Relaxed crystal structures

BaVSe4 (P4/nbm), relaxed in r2SCAN:
{"group": "P4/nbm", "origin": 2, "cell": {"a": 8.17, "c": 5.949}, "sites": [["Ba", "2a", 0.25, 0.25, 0], ["V", "2c", 0.75, 0.25, 0], ["Se", "8m", 0.0928, 0.9072, 0.227]]}

BaVSe4 (P1), relaxed in r2SCAN:
{"group": "P1", "cell": {"a": 7.185, "b": 7.215, "c": 11.204, "alpha": 108.32, "beta": 90.08, "gamma": 119.81}, "sites": [["Ba", "1a", 0, 0, 0], ["Ba", "1a", 0.1889, 0.384, 0.5675], ["Ba", "1a", 0.435, 0.8775, 0.2984], ["V", "1a", 0.6311, 0.2632, 0.8938], ["V", "1a", 0.7144, 0.4481, 0.1587], ["V", "1a", 0.8136, 0.6289, 0.4264], ["Se", "1a", 0.1861, 0.8312, 0.5568], ["Se", "1a", 0.273, 0.1313, 0.761], ["Se", "1a", 0.4379, 0.3412, 0.299], ["Se", "1a", 0.5041, 0.5098, 0.0135], ["Se", "1a", 0.5128, 0.023, 0.019], ["Se", "1a", 0.6349, 0.9102, 0.7611], ["Se", "1a", 0.6436, 0.3826, 0.5567], ["Se", "1a", 0.7335, 0.9231, 0.5563], ["Se", "1a", 0.8558, 0.4923, 0.7617], ["Se", "1a", 0.8968, 0.8734, 0.2978], ["Se", "1a", 0.9709, 0.4159, 0.297], ["Se", "1a", 0.9989, 0.513, 0.0166]]}

BaVSe4 (P1), relaxed in r2SCAN:
{"group": "P1", "cell": {"a": 7.207, "b": 7.208, "c": 20.94, "alpha": 90.45, "beta": 90.99, "gamma": 119.87}, "sites": [["Ba", "1a", 0, 0, 0], ["Ba", "1a", 0.0015, 0.0046, 0.7287], ["Ba", "1a", 0.0339, 0.0301, 0.3626], ["Ba", "1a", 0.3286, 0.6635, 0.8652], ["Ba", "1a", 0.3763, 0.7035, 0.5754], ["Ba", "1a", 0.688, 0.3506, 0.2203], ["V", "1a", 0.3478, 0.6772, 0.1606], ["V", "1a", 0.3608, 0.6905, 0.2917], ["V", "1a", 0.6444, 0.3216, 0.7929], ["V", "1a", 0.6604, 0.3291, 0.9304], ["V", "1a", 0.7078, 0.3719, 0.5228], ["V", "1a", 0.7123, 0.3573, 0.6588], ["Se", "1a", 0.001, 0.5369, 0.7339], ["Se", "1a", 0.018, 0.4127, 0.4566], ["Se", "1a", 0.0252, 0.6199, 0.0973], ["Se", "1a", 0.0336, 0.5768, 0.355], ["Se", "1a", 0.1627, 0.8221, 0.2264], ["Se", "1a", 0.2168, 0.3545, 0.2279], ["Se", "1a", 0.3247, 0.1251, 0.8646], ["Se", "1a", 0.3837, 0.2122, 0.5799], ["Se", "1a", 0.3944, 0.4073, 0.0979], ["Se", "1a", 0.4411, 0.056, 0.456], ["Se", "1a", 0.4536, 0.0021, 0.9947], ["Se", "1a", 0.4763, 0.4651, 0.7191], ["Se", "1a", 0.4859, 0.4832, 0.3555], ["Se", "1a", 0.538, 0.0109, 0.7188], ["Se", "1a", 0.5473, 0.5449, 0.9953], ["Se", "1a", 0.5801, 0.0278, 0.3537], ["Se", "1a", 0.606, 0.991, 0.0974], ["Se", "1a", 0.6627, 0.6394, 0.457], ["Se", "1a", 0.6836, 0.8731, 0.2256], ["Se", "1a", 0.7813, 0.6545, 0.8668], ["Se", "1a", 0.8565, 0.2004, 0.8652], ["Se", "1a", 0.866, 0.1975, 0.5841], ["Se", "1a", 0.8776, 0.6925, 0.5883], ["Se", "1a", 0.9987, 0.4527, 0.9944]]}

BaVSe4 (P31c), relaxed in r2SCAN:
{"group": "P31c", "cell": {"a": 7.205, "c": 21.026}, "sites": [["Ba", "2b", "1/3", "2/3", 0.1195], ["Ba", "2b", "1/3", "2/3", 0.7724], ["Ba", "2b", "1/3", "2/3", 0.4064], ["V", "2a", 0, 0, 0.0716], ["V", "2a", 0, 0, 0.2023], ["V", "2a", 0, 0, 0.3331], ["Se", "6c", 0.2658, 0.306, 0.0032], ["Se", "6c", 0.3286, 0.1705, 0.1318], ["Se", "6c", 0.1253, 0.3306, 0.2713], ["Se", "6c", 0.3251, 0.1214, 0.4014]]}

BaVSe4 (P-1), relaxed in r2SCAN:
{"group": "P-1", "cell": {"a": 8.332, "b": 7.965, "c": 6.254, "alpha": 111.82, "beta": 85.01, "gamma": 84.94}, "sites": [["Ba", "2i", 0.2249, 0.268, 0.0903], ["V", "2i", 0.2635, 0.7216, -0.07], ["Se", "2i", 0.0837, 0.9254, 0.2087], ["Se", "2i", 0.4293, 0.6268, 0.1694], ["Se", "2i", 0.5912, 0.1456, 0.2658], ["Se", "2i", 0.8515, 0.5184, 0.2988]]}

BaVSe4 (P21/c), relaxed in r2SCAN:
{"group": "P2_1/n", "cell": {"a": 9.531, "b": 10.064, "c": 7.716, "beta": 91.83}, "sites": [["Ba", "4e", 0.1798, 0.108, 0.252], ["V", "4e", 0.1595, 0.3335, 0.7023], ["Se", "4e", 0.0147, 0.5231, 0.6514], ["Se", "4e", 0.0386, 0.1499, 0.6358], ["Se", "4e", 0.1931, 0.3652, -0.0145], ["Se", "4e", 0.3516, 0.344, 0.5366]]}

BaVSe4 (R-3c), relaxed in r2SCAN:
{"group": "R-3c", "cell": {"a": 12.458, "c": 21.163}, "sites": [["Ba", "18e", 0.3622, 0, 0.25], ["V", "6b", 0, 0, 0], ["V", "12c", 0, 0, 0.1299], ["Se", "36f", 0.0146, 0.1734, 0.4312], ["Se", "36f", 0.0554, 0.1821, 0.7993]]}

BaVSe4 (P-1), relaxed in r2SCAN:
{"group": "P-1", "cell": {"a": 7.201, "b": 7.202, "c": 20.986, "alpha": 87.97, "beta": 88.02, "gamma": 60.1}, "sites": [["Ba", "2i", 0.3189, 0.328, 0.206], ["Ba", "2i", 0.341, 0.3355, 0.9305], ["Ba", "2i", 0.3539, 0.3491, 0.5828], ["V", "1a", 0, 0, 0], ["V", "1b", 0, 0, 0.5], ["V", "2i", 0.0113, 0.0048, 0.867], ["V", "2i", 0.0175, 0.0109, 0.6282], ["Se", "2i", 0.0563, 0.7039, 0.6994], ["Se", "2i", 0.113, 0.6677, 0.0724], ["Se", "2i", 0.1412, 0.2033, 0.7968], ["Se", "2i", 0.1471, 0.6622, 0.4362], ["Se", "2i", 0.1597, 0.1524, 0.4213], ["Se", "2i", 0.2009, 0.12, 0.0695], ["Se", "2i", 0.2172, 0.6792, 0.8012], ["Se", "2i", 0.2885, 0.0401, 0.6954], ["Se", "2i", 0.2883, 0.7169, 0.303], ["Se", "2i", 0.3101, 0.8692, 0.2006], ["Se", "2i", 0.3351, 0.7957, 0.9316], ["Se", "2i", 0.3405, 0.8448, 0.5637]]}

BaVSe4 (Pc), relaxed in r2SCAN:
{"group": "Pc", "cell": {"a": 7.197, "b": 21.009, "c": 14.384, "beta": 119.88}, "sites": [["Ba", "2a", 0, 0.0001, 0], ["Ba", "2a", 0.0007, 0.3509, 0.0005], ["Ba", "2a", 0.3265, 0.4987, 0.8328], ["Ba", "2a", 0.3319, 0.1367, 0.8323], ["Ba", "2a", 0.3333, 0.1361, 0.334], ["Ba", "2a", 0.9982, 0.3532, 0.4981], ["V", "2a", 0.6571, 0.4351, 0.6734], ["V", "2a", 0.6654, 0.0663, 0.1667], ["V", "2a", 0.6647, 0.3028, 0.6662], ["V", "2a", 0.6661, 0.3014, 0.1657], ["V", "2a", 0.6671, 0.0677, 0.6665], ["V", "2a", 0.6678, 0.4337, 0.1596], ["Se", "2a", 0.3289, 0.4962, 0.0976], ["Se", "2a", 0.3378, 0.1309, 0.1025], ["Se", "2a", 0.3389, 0.1325, 0.6008], ["Se", "2a", 0.3605, 0.2348, 0.5293], ["Se", "2a", 0.3607, 0.233, 0.0309], ["Se", "2a", 0.4534, 0.0013, 0.7251], ["Se", "2a", 0.4836, 0.3598, 0.7436], ["Se", "2a", 0.4976, 0.3613, 0.2438], ["Se", "2a", 0.5086, 0.3582, 0.9993], ["Se", "2a", 0.5088, 0.3638, 0.5044], ["Se", "2a", 0.5498, 0.0005, 0.5015], ["Se", "2a", 0.6971, 0.2341, 0.8187], ["Se", "2a", 0.6992, 0.234, 0.3186], ["Se", "2a", 0.794, 0.1312, 0.0671], ["Se", "2a", 0.7965, 0.1327, 0.5675], ["Se", "2a", 0.7967, 0.4974, 0.5679], ["Se", "2a", 0.8542, 0.4987, 0.3318], ["Se", "2a", 0.8628, 0.1314, 0.3299], ["Se", "2a", 0.8647, 0.1324, 0.8304], ["Se", "2a", 0.9369, 0.235, 0.6497], ["Se", "2a", 0.9391, 0.233, 0.15], ["Se", "2a", 0.9894, 0.362, 0.7532], ["Se", "2a", 0.9951, 0.3614, 0.2505], ["Se", "2a", 0.9959, 0.0005, 0.7726]]}

BaVSe4 (P31c), no spin, relaxed in r2SCAN:
{"group": "P31c", "cell": {"a": 7.21, "c": 20.818}, "sites": [["Ba", "2b", "1/3", "2/3", 0.1195], ["Ba", "2b", "1/3", "2/3", 0.7725], ["Ba", "2b", "1/3", "2/3", 0.4074], ["V", "2a", 0, 0, 0.0718], ["V", "2a", 0, 0, 0.1999], ["V", "2a", 0, 0, 0.3302], ["Se", "6c", 0.2665, 0.3062, 0.003], ["Se", "6c", 0.3305, 0.1666, 0.1325], ["Se", "6c", 0.1302, 0.3308, 0.2691], ["Se", "6c", 0.3239, 0.1196, 0.4003]]}

BaVSe4 (Pna21), relaxed in r2SCAN:
{"group": "Pna2_1", "cell": {"a": 20.961, "b": 12.515, "c": 7.188}, "sites": [["Ba", "4a", 0.1014, 0.0967, 0], ["Ba", "4a", 0.1092, 0.5675, 0.4832], ["Ba", "4a", 0.2465, 0.9152, 0.5046], ["V", "4a", 0.0502, 0.2486, 0.4912], ["V", "4a", 0.1813, 0.2516, 0.5003], ["V", "4a", 0.188, 0.7477, 0.0076], ["Se", "4a", 0.017, 0.5955, 0.1023], ["Se", "4a", 0.0178, 0.8812, 0.1761], ["Se", "4a", 0.021, 0.7702, 0.7113], ["Se", "4a", 0.1114, 0.3318, 0.2451], ["Se", "4a", 0.1098, 0.3302, 0.7419], ["Se", "4a", 0.1102, 0.086, 0.4895], ["Se", "4a", 0.1184, 0.8055, 0.2739], ["Se", "4a", 0.1201, 0.5865, 0.9541], ["Se", "4a", 0.1202, 0.8553, 0.7914], ["Se", "4a", 0.2486, 0.9146, 0.9706], ["Se", "4a", 0.2499, 0.1836, 0.7721], ["Se", "4a", 0.2491, 0.6486, 0.7752]]}
